Ni6SiC2F6 (P-31m)

This crystal was derived from Ti2CF2 (P-3m1; itself a constructed crystal) by replacing 33.3% of the C by Si in an ordered pattern, then replacing Ti by Ni.

VASP relaxed the cell in r2SCAN+rVV10, with PBE PAW potentials (C, F, Si, Ni), a 520 eV cutoff, Gaussian smearing of 0.1 eV. That geometry also served for the hybrid HSE06 (VASP) and LDA+U (GPAW; U = 6.2 eV on Ni 3d). A copy was also relaxed with rev-vdW-DF2 (VASP).

Computing times, on virtual CPUs of a shared Intel Xeon server
Method | k-points | One run
r2SCAN+rVV10 (VASP) | 6×6×4 | not given
rev-vdW-DF2 (VASP) | 6×6×4 | not given
LDA+U (GPAW) | 6×6×4 | 3.1 min on 4 CPUs
revTPSS (VASP) | 6×6×4 | not given
HSE06 (VASP) | 4×4×3 | not given
PBEsol+DMFT (w2dynamics) | 8×8×6 | not given
One run is the wall time to compute the 15-atom cell from scratch, at fixed geometry with those k-points, plus any analysis of its bands, orbitals and charges, which differs between methods. DMFT's k-points and times are for primitive cells, which can have fewer atoms, and one run covers its bands and all the iterations of its loop.

A machine-learned potential finds that this structure, once disturbed, distorts and gains at least 246 meV per atom. The properties listed below are for a state with no moment on Ni. The formation energy's elemental references include diamond-cubic C. The density of states is a broadened average over interpolated bands, and can be 20% or more from the value at the Fermi level itself.

data_Ni6SiC2F6
_symmetry_space_group_name_H-M 'P-31m'
_symmetry_Int_Tables_number 162
_cell_length_a 5.228
_cell_length_b 5.228
_cell_length_c 6.498
_cell_angle_alpha 90
_cell_angle_beta 90
_cell_angle_gamma 120
loop_
_atom_site_label
_atom_site_fract_x
_atom_site_fract_y
_atom_site_fract_z
Si1 0 0 0
C1 0.3333 0.6667 0
F1 0 0.3016 0.6701
Ni1 0 0.3728 0.162

Band gap (eV): r2SCAN+rVV10 gives 0.10, HSE06 gives 0.55, rev-vdW-DF2 gives 0.11, LDA+U gives 0.00
Formation energy (eV/atom): r2SCAN+rVV10 gives −0.874, rev-vdW-DF2 gives −0.785
Volume per atom (Å³): r2SCAN+rVV10 gives 10.26, rev-vdW-DF2 gives 10.64
Density of states within 0.4 eV of E_F (states/eV per atom): LDA+U gives 0.12

Dynamical mean-field theory (PBEsol+DMFT in w2dynamics; U = 8.9 eV and J = 0.93 eV on Ni d; a static U of 12 eV on F p) describes the paramagnet at 600 K. Such results depend on U and J, and a gap is typically 0.6 eV off. The paramagnet is an insulator, whose states are 77% Ni d just below the gap and 61% just above. It has a gap of about 0.2 eV and no large unscreened d moment.